Relaxed structures: Sb3Te2S

One point defect at a time was put into Sb3Te2S: Sb vacancy (site 2 of 3); Te vacancy (site 1 of 2); B interstitial. The perfect cell has 48 atoms. Its lattice was held, and the atoms relaxed.

Sb3Te2S (P-3m1), relaxed in r2SCAN+D3(BJ):
{"group": "P-3m1", "cell": {"a": 4.176, "c": 23.873}, "sites": [["S", "2d", "1/3", "2/3", 0.7929], ["Sb", "2c", 0, 0, 0.1379], ["Sb", "2d", "1/3", "2/3", 0.2756], ["Sb", "2d", "1/3", "2/3", 0.5329], ["Te", "2c", 0, 0, 0.3483], ["Te", "2d", "1/3", "2/3", 0.0657]]}

Sb3Te2S (P-3m1), relaxed in rVV10:
{"group": "P-3m1", "cell": {"a": 4.276, "c": 23.734}, "sites": [["S", "2d", "1/3", "2/3", 0.7929], ["Sb", "2c", 0, 0, 0.1356], ["Sb", "2d", "1/3", "2/3", 0.2775], ["Sb", "2d", "1/3", "2/3", 0.5335], ["Te", "2c", 0, 0, 0.3516], ["Te", "2d", "1/3", "2/3", 0.0619]]}

Sb3Te2S (P-3m1), relaxed in r2SCAN+D4:
{"group": "P-3m1", "cell": {"a": 4.178, "c": 24.161}, "sites": [["S", "2d", "1/3", "2/3", 0.7933], ["Sb", "2c", 0, 0, 0.1381], ["Sb", "2d", "1/3", "2/3", 0.2746], ["Sb", "2d", "1/3", "2/3", 0.5325], ["Te", "2c", 0, 0, 0.3465], ["Te", "2d", "1/3", "2/3", 0.0666]]}

A neutral Sb vacancy (site 2 of 3) in Sb3Te2S (P-3m1), 48-atom cell, relaxed in r2SCAN+D3(BJ):
{"group": "P3m1", "cell": {"a": 8.351, "c": 23.873}, "sites": [["S", "1a", 0, 0, 0.791], ["S", "1c", "2/3", "1/3", 0.2127], ["S", "3d", 0.0027, 0.5014, 0.7912], ["S", "3d", 0.1767, 0.3534, 0.2132], ["Sb", "1a", 0, 0, 0.5266], ["Sb", "1b", "1/3", "2/3", 0.1506], ["Sb", "1b", "1/3", "2/3", 0.8609], ["Sb", "1c", "2/3", "1/3", 0.4408], ["Sb", "1c", "2/3", "1/3", 0.7218], ["Sb", "3d", 0.1657, 0.3314, 0.4599], ["Sb", "3d", 0.1671, 0.3342, 0.7219], ["Sb", "3d", 0.3335, 0.1667, 0.8617], ["Sb", "3d", 0.3353, 0.1677, 0.1439], ["Sb", "3d", 0.5009, 0.0018, 0.283], ["Sb", "3d", 0.5088, 0.0176, 0.5192], ["Te", "1a", 0, 0, 0.072], ["Te", "1b", "1/3", "2/3", 0.3546], ["Te", "1b", "1/3", "2/3", 0.6481], ["Te", "1c", "2/3", "1/3", 0.9343], ["Te", "3d", 0.1666, 0.3332, 0.9341], ["Te", "3d", 0.3248, 0.1624, 0.3537], ["Te", "3d", 0.3345, 0.1673, 0.6491], ["Te", "3d", 0.5025, 0.005, 0.0721]]}

A neutral Sb vacancy (site 2 of 3) in Sb3Te2S (P-3m1), 48-atom cell, relaxed in rVV10:
{"group": "P3m1", "cell": {"a": 8.552, "c": 23.734}, "sites": [["S", "1a", 0, 0, 0.7922], ["S", "1c", "2/3", "1/3", 0.2098], ["S", "3d", 0.0048, 0.5024, 0.792], ["S", "3d", 0.1774, 0.3549, 0.2102], ["Sb", "1a", 0, 0, 0.5309], ["Sb", "1b", "1/3", "2/3", 0.147], ["Sb", "1b", "1/3", "2/3", 0.864], ["Sb", "1c", "2/3", "1/3", 0.4446], ["Sb", "1c", "2/3", "1/3", 0.7203], ["Sb", "3d", 0.1662, 0.3324, 0.4633], ["Sb", "3d", 0.1674, 0.3347, 0.7214], ["Sb", "3d", 0.3337, 0.1669, 0.8655], ["Sb", "3d", 0.336, 0.168, 0.1386], ["Sb", "3d", 0.5009, 0.0018, 0.2824], ["Sb", "3d", 0.508, 0.016, 0.5242], ["Te", "1a", 0, 0, 0.0654], ["Te", "1b", "1/3", "2/3", 0.3555], ["Te", "1b", "1/3", "2/3", 0.6454], ["Te", "1c", "2/3", "1/3", 0.9401], ["Te", "3d", 0.1665, 0.333, 0.939], ["Te", "3d", 0.3231, 0.1616, 0.3541], ["Te", "3d", 0.3346, 0.1673, 0.6466], ["Te", "3d", 0.5018, 0.0036, 0.0652]]}

A neutral Sb vacancy (site 2 of 3) in Sb3Te2S (P-3m1), 48-atom cell, relaxed in r2SCAN+D4:
{"group": "P3m1", "cell": {"a": 8.356, "c": 24.161}, "sites": [["S", "1a", 0, 0, 0.7906], ["S", "1c", "2/3", "1/3", 0.2135], ["S", "3d", 0.0026, 0.5013, 0.7909], ["S", "3d", 0.1773, 0.3546, 0.2139], ["Sb", "1a", 0, 0, 0.5253], ["Sb", "1b", "1/3", "2/3", 0.1521], ["Sb", "1b", "1/3", "2/3", 0.8601], ["Sb", "1c", "2/3", "1/3", 0.4399], ["Sb", "1c", "2/3", "1/3", 0.7221], ["Sb", "3d", 0.1655, 0.331, 0.4592], ["Sb", "3d", 0.167, 0.3341, 0.7222], ["Sb", "3d", "1/3", "1/6", 0.8606], ["Sb", "3d", 0.3357, 0.1678, 0.1451], ["Sb", "3d", 0.501, 0.002, 0.2833], ["Sb", "3d", 0.509, 0.018, 0.5176], ["Te", "1a", 0, 0, 0.0741], ["Te", "1b", "1/3", "2/3", 0.354], ["Te", "1b", "1/3", "2/3", 0.6493], ["Te", "1c", "2/3", "1/3", 0.9324], ["Te", "3d", 0.1666, 0.3331, 0.9324], ["Te", "3d", 0.3255, 0.1627, 0.3535], ["Te", "3d", 0.3344, 0.1672, 0.6502], ["Te", "3d", 0.5028, 0.0055, 0.0743]]}

A neutral Te vacancy (site 1 of 2) in Sb3Te2S (P-3m1), 48-atom cell, relaxed in r2SCAN+D3(BJ):
47
Lattice="8.3511 0 0 -4.1755 7.2322 0 0 0 23.8728" pbc="T T T"
Te 0.048 2.437 1.572
Te 4.257 2.413 1.576
Te -2.048 6.016 1.558
Te 2.1 6.041 1.572
Sb -2.074 3.617 3.18
Sb 0.037 0.009 3.268
Sb 4.363 0.009 3.371
Sb 2.165 3.685 3.395
S 6.28 1.038 4.91
S 4.108 4.853 4.933
S 1.997 1.302 5.038
S 0.387 4.934 5.095
Sb 2.141 5.946 6.503
Sb 4.359 2.485 6.781
Sb -2.15 6.258 6.8
Sb 0.389 1.653 6.912
Te 2.101 3.492 8.341
Te 4.217 0.019 8.372
Te -2.048 3.769 8.426
Sb 6.249 1.215 11.039
Sb 4.074 4.913 11.017
Sb 1.958 1.175 11.062
Sb -0.087 4.843 11.142
Sb 4.1 2.448 12.504
Sb -0.07 2.422 12.684
Sb -2.2 6.027 12.682
Sb 2.01 6.073 12.679
Te 4.122 0.02 15.535
Te 8.296 0.013 15.541
Te 2.044 3.628 15.534
Te 6.208 3.623 15.543
Sb 2.048 1.219 17.267
Sb 6.215 1.22 17.275
Sb -0.051 4.833 17.275
Sb 4.125 4.83 17.273
S -0.06 2.438 18.914
S 4.118 2.423 18.91
S -2.12 6.034 18.913
S 2.035 6.029 18.919
Sb 4.131 0.009 20.563
Sb 8.302 0.008 20.566
Sb 2.046 3.632 20.564
Sb 6.227 3.626 20.558
Te 2.044 1.213 22.295
Te 6.228 1.215 22.287
Te -0.05 4.831 22.289
Te 4.127 4.838 22.291

A neutral Te vacancy (site 1 of 2) in Sb3Te2S (P-3m1), 48-atom cell, relaxed in rVV10:
47
Lattice="8.5521 0 0 -4.2761 7.4064 0 0 0 23.7338" pbc="T T T"
Te 0.025 2.505 1.496
Te 4.327 2.493 1.468
Te -2.096 6.176 1.502
Te 2.136 6.179 1.472
Sb 0.009 0.01 3.235
Sb 6.39 3.689 3.169
Sb 4.393 0.002 3.269
Sb 2.183 3.773 3.281
S 6.447 1.13 4.903
S 4.211 5.001 4.909
S 2.034 1.248 4.991
S 0.286 5.077 5.016
Sb 2.07 6.1 6.501
Sb 0.236 1.92 6.789
Sb 4.415 2.545 6.754
Sb -2.372 6.488 6.766
Te 4.237 0.02 8.365
Te 2.125 3.622 8.358
Te -2.068 3.797 8.365
Sb 2.067 1.207 11.026
Sb 6.43 1.225 10.979
Sb 4.245 4.987 10.971
Sb -0.038 4.939 11.073
Sb 4.259 2.483 12.517
Sb -0.038 2.463 12.646
Sb -2.189 6.163 12.647
Sb 2.118 6.188 12.626
Te 4.253 0.006 15.367
Te 8.521 0 15.375
Te 2.118 3.706 15.368
Te 6.382 3.701 15.377
Sb 2.122 1.24 17.127
Sb 6.385 1.234 17.129
Sb -0.028 4.937 17.137
Sb 4.246 4.935 17.132
S -0.019 2.489 18.816
S 4.235 2.467 18.812
S -2.144 6.174 18.816
S 2.11 6.168 18.818
Sb 4.25 0 20.51
Sb 2.114 3.704 20.508
Sb 6.399 3.707 20.503
Sb 4.249 7.405 20.503
Te 2.116 1.235 22.268
Te 6.406 1.237 22.257
Te -0.032 4.935 22.259
Te 4.259 4.952 22.259

A neutral Te vacancy (site 1 of 2) in Sb3Te2S (P-3m1), 48-atom cell, relaxed in r2SCAN+D4:
47
Lattice="8.3557 0 0 -4.1779 7.2363 0 0 0 24.1611" pbc="T T T"
Te 0.055 2.434 1.606
Te 4.265 2.407 1.615
Te -2.049 6.013 1.585
Te 2.107 6.039 1.612
Sb -2.067 3.618 3.205
Sb 0.043 0.003 3.304
Sb 4.376 0.003 3.414
Sb 2.175 3.682 3.442
S 6.284 1.026 4.952
S 4.111 4.854 4.983
S 2.007 1.303 5.095
S 0.394 4.931 5.143
Sb 2.152 5.947 6.542
Sb 4.369 2.489 6.864
Sb -2.136 6.262 6.877
Sb 0.409 1.649 6.971
Te 4.234 0.019 8.445
Te 2.105 3.491 8.404
Te -2.059 3.785 8.519
Sb 1.953 1.178 11.203
Sb 6.239 1.22 11.187
Sb 4.064 4.917 11.167
Sb -0.093 4.85 11.281
Sb 4.09 2.451 12.656
Sb -0.077 2.426 12.826
Sb -2.208 6.032 12.825
Sb 1.999 6.081 12.829
Te 4.122 0.021 15.763
Te 8.299 0.015 15.767
Te 2.042 3.631 15.761
Te 6.209 3.627 15.769
Sb 2.046 1.221 17.494
Sb 6.217 1.223 17.504
Sb -0.054 4.837 17.503
Sb 4.126 4.835 17.502
S -0.066 2.441 19.148
S 4.121 2.428 19.144
S -2.127 6.036 19.147
S 2.035 6.033 19.154
Sb 4.131 0.011 20.803
Sb 8.304 0.009 20.805
Sb 2.045 3.636 20.803
Sb 6.227 3.63 20.797
Te 2.042 1.215 22.535
Te 6.227 1.216 22.529
Te -0.051 4.836 22.53
Te 4.125 4.842 22.533

A neutral B interstitial in Sb3Te2S (P-3m1), 48-atom cell, spin-polarized, relaxed in r2SCAN+D3(BJ):
{"group": "P3m1", "cell": {"a": 8.351, "c": 23.873}, "sites": [["B", "1a", 0, 0, 0.8247], ["S", "1b", "1/3", "2/3", 0.2107], ["S", "1c", "2/3", "1/3", 0.7879], ["S", "3d", 0.1268, 0.2536, 0.7986], ["S", "3d", 0.3358, 0.1679, 0.2086], ["Sb", "1a", 0, 0, 0.138], ["Sb", "1a", 0, 0, 0.9225], ["Sb", "1b", "1/3", "2/3", 0.4648], ["Sb", "1b", "1/3", "2/3", 0.7146], ["Sb", "1c", "2/3", "1/3", 0.2762], ["Sb", "1c", "2/3", "1/3", 0.5333], ["Sb", "3d", 0.0005, 0.5002, 0.1408], ["Sb", "3d", 0.1669, 0.3338, 0.2774], ["Sb", "3d", 0.168, 0.336, 0.5318], ["Sb", "3d", 0.3295, 0.1647, 0.7209], ["Sb", "3d", 0.3326, 0.1663, 0.4671], ["Sb", "3d", 0.5008, 0.0016, 0.8551], ["Te", "1a", 0, 0, 0.3505], ["Te", "1a", 0, 0, 0.6466], ["Te", "1b", "1/3", "2/3", 0.9285], ["Te", "1c", "2/3", "1/3", 0.0713], ["Te", "3d", 0.1665, 0.333, 0.067], ["Te", "3d", 0.392, 0.196, 0.9332], ["Te", "3d", 0.5001, 0.0003, 0.3497], ["Te", "3d", 0.501, 0.0021, 0.6479]]}

A neutral B interstitial in Sb3Te2S (P-3m1), 48-atom cell, spin-polarized, relaxed in rVV10:
{"group": "P3m1", "cell": {"a": 8.552, "c": 23.734}, "sites": [["B", "1a", 0, 0, 0.8231], ["S", "1b", "1/3", "2/3", 0.2115], ["S", "1c", "2/3", "1/3", 0.7872], ["S", "3d", 0.1256, 0.2512, 0.7978], ["S", "3d", 0.3321, 0.166, 0.2096], ["Sb", "1a", 0, 0, 0.1367], ["Sb", "1a", 0, 0, 0.9226], ["Sb", "1b", "1/3", "2/3", 0.4638], ["Sb", "1b", "1/3", "2/3", 0.7129], ["Sb", "1c", "2/3", "1/3", 0.2789], ["Sb", "1c", "2/3", "1/3", 0.5334], ["Sb", "3d", 0.0019, 0.501, 0.1398], ["Sb", "3d", 0.1665, 0.3329, 0.2797], ["Sb", "3d", 0.1676, 0.3351, 0.5317], ["Sb", "3d", 0.3299, 0.165, 0.7183], ["Sb", "3d", 0.3331, 0.1665, 0.4657], ["Sb", "3d", 0.5009, 0.0019, 0.857], ["Te", "1a", 0, 0, 0.3543], ["Te", "1a", 0, 0, 0.6426], ["Te", "1b", "1/3", "2/3", 0.9311], ["Te", "1c", "2/3", "1/3", 0.0702], ["Te", "3d", 0.001, 0.5005, 0.6444], ["Te", "3d", 0.1673, 0.3345, 0.0642], ["Te", "3d", 0.3906, 0.1953, 0.9368], ["Te", "3d", 0.5006, 0.0011, 0.3536]]}

A neutral B interstitial in Sb3Te2S (P-3m1), 48-atom cell, spin-polarized, relaxed in r2SCAN+D4:
{"group": "P3m1", "cell": {"a": 8.356, "c": 24.161}, "sites": [["B", "1a", 0, 0, 0.8247], ["S", "1b", "1/3", "2/3", 0.2102], ["S", "1c", "2/3", "1/3", 0.7885], ["S", "3d", 0.1268, 0.2537, 0.799], ["S", "3d", 0.3362, 0.1681, 0.2082], ["Sb", "1a", 0, 0, 0.1382], ["Sb", "1a", 0, 0, 0.9216], ["Sb", "1b", "1/3", "2/3", 0.4653], ["Sb", "1b", "1/3", "2/3", 0.7145], ["Sb", "1c", "2/3", "1/3", 0.2752], ["Sb", "1c", "2/3", "1/3", 0.5326], ["Sb", "3d", 0.0002, 0.5001, 0.1409], ["Sb", "3d", 0.167, 0.334, 0.2765], ["Sb", "3d", 0.168, 0.3359, 0.5315], ["Sb", "3d", 0.3295, 0.1647, 0.7219], ["Sb", "3d", 0.3323, 0.1662, 0.4674], ["Sb", "3d", 0.501, 0.002, 0.8555], ["Te", "1a", 0, 0, 0.3486], ["Te", "1a", 0, 0, 0.6485], ["Te", "1b", "1/3", "2/3", 0.9279], ["Te", "1c", "2/3", "1/3", 0.0718], ["Te", "3d", 0.1665, 0.333, 0.068], ["Te", "3d", 0.392, 0.196, 0.9327], ["Te", "3d", 0.5001, 0.0002, 0.348], ["Te", "3d", 0.5016, 0.0032, 0.6492]]}
